Relaxed structures: F-43m DyNiSb(110) on I-42d CuGaSe2(110)

3 cells of DyNiSb(110) on 2 of CuGaSe2(110), with [1-1-2] along [1-10]; the film is strained by +2.6% and +1.3% in the plane and −1.2% along its normal. The learned potential PET-MAD placed the film on the substrate, for up to three pairs of terminations. DFT then relaxed up to 6 Å on each side of the interface, with the rest of the substrate held and the rest of the film rigid, and the same atoms of each slab alone.

The interface (24 Cu, 30 Dy, 24 Ga, 30 Ni, 30 Sb and 48 Se atoms), relaxed in r2SCAN+rVV10:
186
Lattice="4.6083 6.4309 0 -8.9742 6.4309 0 0 0 57.6" pbc="T T F"
Se -3.401 2.473 6.656
Se -5.584 8.904 6.656
Se -7.938 5.701 6.997
Se -1.146 5.7 6.997
Cu -1.494 3.41 7.601
Ga -5.898 6.819 7.576
Ga 0.893 6.819 7.576
Cu -3.676 9.841 7.601
Cu -6.474 9.459 8.797
Cu 0.317 9.459 8.797
Se 0.098 2.423 9.01
Se -4.485 5.522 9.005
Se 2.306 5.522 9.005
Ga -2.25 6.434 8.995
Ga 4.541 6.435 8.995
Se -2.085 8.853 9.01
Se -5.537 8.832 10.941
Se 1.254 8.832 10.941
Ga -1.067 3.226 10.965
Se -7.863 5.647 10.985
Se -1.071 5.647 10.985
Cu -5.586 6.423 10.951
Cu 1.205 6.423 10.951
Ga -3.25 9.657 10.965
Cu 0 0 12.944
Ga -4.487 3.215 12.944
Ga 2.304 3.215 12.944
Se -4.448 5.639 12.929
Se 2.343 5.639 12.929
Cu -2.183 6.431 12.944
Se 0.021 2.399 12.959
Se -2.161 8.83 12.959
Se -3.356 2.424 14.937
Cu -1.091 3.215 14.922
Se -1.07 5.615 14.907
Ga -5.579 6.431 14.922
Ga 1.213 6.431 14.922
Se -5.539 8.855 14.937
Cu -3.274 9.646 14.922
Se -3.253 12.045 14.907
Ga 0 0 16.9
Se 0.039 2.424 16.884
Cu -4.487 3.215 16.9
Cu 2.304 3.215 16.9
Se -4.466 5.615 16.915
Se 2.326 5.615 16.915
Ga -2.183 6.431 16.9
Se -2.144 8.855 16.884
Ga -1.091 3.215 18.878
Se -7.843 5.639 18.893
Se -1.052 5.639 18.893
Cu -5.579 6.431 18.878
Cu 1.213 6.431 18.878
Se -5.557 8.83 18.862
Se 1.234 8.83 18.862
Ga -3.274 9.646 18.878
Se -4.448 5.639 20.84
Se 2.343 5.639 20.84
Cu 0 0 20.855
Se 0.021 2.399 20.871
Ga -4.487 3.215 20.855
Ga 2.304 3.215 20.855
Cu -2.183 6.431 20.855
Se -2.161 8.83 20.871
Se -3.356 2.424 22.849
Cu -1.091 3.215 22.833
Se -1.07 5.615 22.818
Ga -5.579 6.431 22.833
Ga 1.213 6.431 22.833
Se -5.539 8.855 22.849
Cu -3.274 9.646 22.833
Se -3.253 12.045 22.818
Cu 2.23 3.239 24.745
Ga -0.007 0.063 24.786
Se -0.021 2.48 24.846
Cu -4.468 3.214 24.841
Se -4.416 5.62 24.771
Ga -2.111 6.459 24.845
Se -2.126 8.875 24.759
Se 2.349 5.63 24.856
Cu -5.609 6.678 26.586
Se -7.807 5.68 26.737
Ga -3.388 9.638 26.671
Ga -1.227 3.305 26.82
Se -0.848 5.711 26.819
Se 1.165 8.777 26.819
Se -5.703 9.047 26.87
Cu 1.48 6.388 27.025
Se -4.045 5.648 28.172
Cu 4.397 6.528 28.439
Se -2.382 9.064 28.724
Cu -1.902 6.664 28.811
Se -0.297 2.401 28.898
Ga -4.431 3.266 28.954
Ga -5.541 7.517 28.968
Se 2.432 5.474 29.071
Dy -5.035 10.124 30.674
Dy 2.315 7.907 30.772
Dy -3.737 5.753 30.975
Sb -0.691 6.835 31.101
Ni 1.443 5.215 31.224
Ni -6.084 7.465 31.17
Ni 0.075 9.489 31.219
Sb 0.966 2.735 31.319
Sb -6.665 4.849 31.261
Ni -0.82 2.065 33.155
Sb -3.064 3.614 33.224
Sb 2.984 5.789 33.183
Ni -2.312 6.369 33.249
Sb -4.542 7.98 33.197
Ni -3.744 10.64 33.182
Dy -0.127 4.763 33.334
Dy -7.634 6.862 33.33
Dy -1.52 8.974 33.281
Dy -3.817 5.803 35.415
Dy 2.262 7.94 35.41
Dy -5.264 10.098 35.416
Sb 0.686 2.603 35.457
Ni 1.493 5.295 35.461
Sb -0.778 6.894 35.477
Ni -6.034 7.438 35.456
Ni 0.03 9.571 35.463
Sb -2.221 11.157 35.455
Ni -0.829 2.071 37.63
Sb -3.077 3.666 37.628
Dy -0.058 4.733 37.63
Sb 2.986 5.81 37.628
Ni -2.284 6.359 37.63
Dy -7.577 6.876 37.63
Sb -4.533 7.953 37.628
Dy -1.513 9.02 37.63
Ni -3.739 10.646 37.63
Sb 0.682 2.594 39.828
Ni 1.475 5.287 39.829
Dy -3.817 5.804 39.829
Sb -0.773 6.882 39.828
Ni -6.044 7.431 39.829
Dy 2.246 7.948 39.829
Ni 0.02 9.574 39.829
Dy -5.272 10.092 39.829
Sb -2.228 11.169 39.828
Ni -0.829 2.071 42.028
Sb -3.077 3.666 42.027
Dy -0.058 4.733 42.028
Sb 2.986 5.81 42.027
Ni -2.284 6.359 42.028
Dy -7.577 6.876 42.028
Sb -4.533 7.953 42.027
Dy -1.513 9.02 42.028
Ni -3.739 10.646 42.028
Sb 0.682 2.594 44.226
Ni 1.475 5.287 44.227
Dy -3.817 5.804 44.227
Sb -0.773 6.882 44.226
Ni -6.044 7.431 44.227
Dy 2.246 7.948 44.227
Ni 0.02 9.574 44.227
Dy -5.272 10.092 44.227
Sb -2.228 11.169 44.226
Ni -0.829 2.071 46.427
Sb -3.077 3.666 46.425
Dy -0.058 4.733 46.427
Sb 2.986 5.81 46.425
Ni -2.284 6.359 46.427
Dy -7.577 6.876 46.427
Sb -4.533 7.953 46.425
Dy -1.513 9.02 46.427
Ni -3.739 10.646 46.427
Ni 1.451 5.275 48.641
Dy -3.824 5.799 48.633
Ni -6.068 7.418 48.641
Dy 2.239 7.943 48.633
Ni -0.004 9.562 48.641
Dy -5.279 10.086 48.633
Sb 0.689 2.598 48.654
Sb -0.766 6.885 48.654
Sb -2.222 11.172 48.654
Ni -0.89 2.043 50.66
Ni -2.345 6.33 50.66
Ni -3.8 10.617 50.66
Dy -0.022 4.744 50.846
Dy -7.54 6.888 50.846
Dy -1.477 9.032 50.846
Sb -3.015 3.694 50.91
Sb 3.048 5.838 50.91
Sb -4.47 7.981 50.91

The strained slab of F-43m DyNiSb(110) alone (30 Dy, 30 Ni and 30 Sb atoms), relaxed in r2SCAN+rVV10:
90
Lattice="4.6083 6.4309 0 -8.9742 6.4309 0 0 0 33.6" pbc="T T F"
Sb 0.764 2.701 6.867
Sb -6.755 4.845 6.867
Sb -0.691 6.988 6.867
Dy -3.765 5.893 6.956
Dy 2.299 8.037 6.956
Dy -5.22 10.18 6.956
Ni 1.488 5.357 7.148
Ni -6.03 7.501 7.148
Ni 0.033 9.645 7.148
Ni -0.86 2.128 9.111
Sb -3.023 3.756 9.106
Dy -0.029 4.812 9.113
Sb 3.04 5.9 9.106
Ni -2.316 6.415 9.111
Dy -7.548 6.955 9.113
Sb -4.479 8.044 9.106
Dy -1.484 9.099 9.113
Ni -3.771 10.702 9.111
Sb 0.711 2.676 11.312
Ni 1.522 5.376 11.32
Dy -3.79 5.886 11.308
Sb -0.744 6.964 11.312
Ni -5.997 7.52 11.32
Dy 2.273 8.029 11.308
Ni 0.066 9.663 11.32
Dy -5.246 10.173 11.308
Sb -2.199 11.251 11.312
Ni -0.791 2.157 13.5
Sb -3.039 3.752 13.498
Dy -0.02 4.818 13.5
Sb 3.024 5.895 13.498
Ni -2.246 6.444 13.5
Dy -7.539 6.962 13.5
Sb -4.495 8.039 13.498
Dy -1.475 9.105 13.5
Ni -3.702 10.731 13.5
Sb 0.72 2.68 15.698
Ni 1.513 5.372 15.699
Dy -3.779 5.89 15.699
Sb -0.735 6.967 15.698
Ni -6.006 7.516 15.699
Dy 2.284 8.033 15.699
Ni 0.058 9.659 15.699
Dy -5.235 10.177 15.699
Sb -2.191 11.254 15.698
Ni -0.791 2.157 17.898
Sb -3.039 3.752 17.897
Dy -0.02 4.818 17.898
Sb 3.024 5.895 17.897
Ni -2.246 6.444 17.898
Dy -7.539 6.962 17.898
Sb -4.495 8.039 17.897
Dy -1.475 9.105 17.898
Ni -3.702 10.731 17.898
Sb 0.72 2.68 20.096
Ni 1.513 5.372 20.097
Dy -3.779 5.89 20.097
Sb -0.735 6.967 20.096
Ni -6.006 7.516 20.097
Dy 2.284 8.033 20.097
Ni 0.058 9.659 20.097
Dy -5.235 10.177 20.097
Sb -2.191 11.254 20.096
Ni -0.791 2.157 22.297
Sb -3.039 3.752 22.295
Dy -0.02 4.818 22.297
Sb 3.024 5.895 22.295
Ni -2.246 6.444 22.297
Dy -7.539 6.962 22.297
Sb -4.495 8.039 22.295
Dy -1.475 9.105 22.297
Ni -3.702 10.731 22.297
Sb 0.727 2.683 24.524
Ni 1.489 5.36 24.511
Dy -3.786 5.885 24.503
Sb -0.729 6.97 24.524
Ni -6.03 7.504 24.511
Dy 2.277 8.028 24.503
Ni 0.033 9.647 24.511
Dy -5.242 10.172 24.503
Sb -2.184 11.258 24.524
Ni -0.852 2.128 26.53
Ni -2.307 6.415 26.53
Ni -3.763 10.702 26.53
Dy 0.016 4.83 26.716
Dy -7.503 6.973 26.716
Dy -1.439 9.117 26.716
Sb -2.977 3.779 26.78
Sb 3.086 5.923 26.78
Sb -4.433 8.066 26.78
